Relaxed crystal structures

Rb2Hg2PdI8 (C2/m), relaxed in r2SCAN+rVV10:
{"group": "C2/m", "cell": {"a": 12.686, "b": 7.696, "c": 10.839, "beta": 107.87}, "sites": [["Rb", "4i", 0.4034, 0, 0.1744], ["Hg", "4i", 0.1323, 0, 0.3875], ["Pd", "2a", 0, 0, 0], ["I", "4i", 0.0875, 0, 0.6982], ["I", "4i", 0.35, 0, 0.5013], ["I", "8j", 0.1385, 0.24, 0.1294]]}

RbHgF3 (Pnma), relaxed in r2SCAN+rVV10:
{"group": "Pnma", "cell": {"a": 6.325, "b": 8.965, "c": 6.324}, "sites": [["Rb", "4c", 0.0337, 0.25, 0.9939], ["Hg", "4b", 0, 0, 0.5], ["F", "4c", 0.4888, 0.25, 0.064], ["F", "8d", 0.2881, 0.0338, 0.7112]]}

Rb2HgF4 (Cmce), relaxed in r2SCAN+rVV10:
{"group": "Cmce", "cell": {"a": 6.2, "b": 13.436, "c": 6.722}, "sites": [["Rb", "8f", 0, 0.1412, 0.4761], ["Hg", "4a", 0, 0, 0], ["F", "8e", 0.25, 0.4792, 0.25], ["F", "8f", 0, 0.1632, 0.0616]]}

Rb3Hg2F7 (Cmcm), relaxed in r2SCAN+rVV10:
{"group": "Cmcm", "cell": {"a": 22.221, "b": 6.604, "c": 6.244}, "sites": [["Rb", "4c", 0, 0.2463, 0.25], ["Rb", "8g", 0.1827, 0.269, 0.25], ["Hg", "8g", 0.0997, 0.7494, 0.25], ["F", "4c", 0, 0.8195, 0.25], ["F", "8e", 0.1094, 0, 0], ["F", "8e", 0.4164, 0, 0], ["F", "8g", 0.1986, 0.6893, 0.25]]}

RbKHg2F6 (Pmc21), relaxed in r2SCAN+rVV10:
{"group": "Pmc2_1", "cell": {"a": 8.846, "b": 6.181, "c": 6.364}, "sites": [["Rb", "2a", 0, 0.7364, 0.037], ["K", "2b", 0.5, 0.761, 0.9369], ["Hg", "4c", 0.2545, 0.2493, -0.0115], ["F", "2a", 0, 0.8177, 0.4787], ["F", "2b", 0.5, 0.6521, 0.5303], ["F", "4c", 0.2147, 0.4517, 0.2847], ["F", "4c", 0.3026, 0.0483, 0.6944]]}

Rb2HgCdF6 (I4/m), relaxed in r2SCAN:
{"group": "I4/m", "cell": {"a": 6.248, "c": 9.053}, "sites": [["Rb", "4d", 0, 0.5, 0.25], ["Hg", "2a", 0, 0, 0], ["Cd", "2b", 0, 0, 0.5], ["F", "4e", 0, 0, 0.255], ["F", "8h", 0.3009, 0.2074, 0]]}
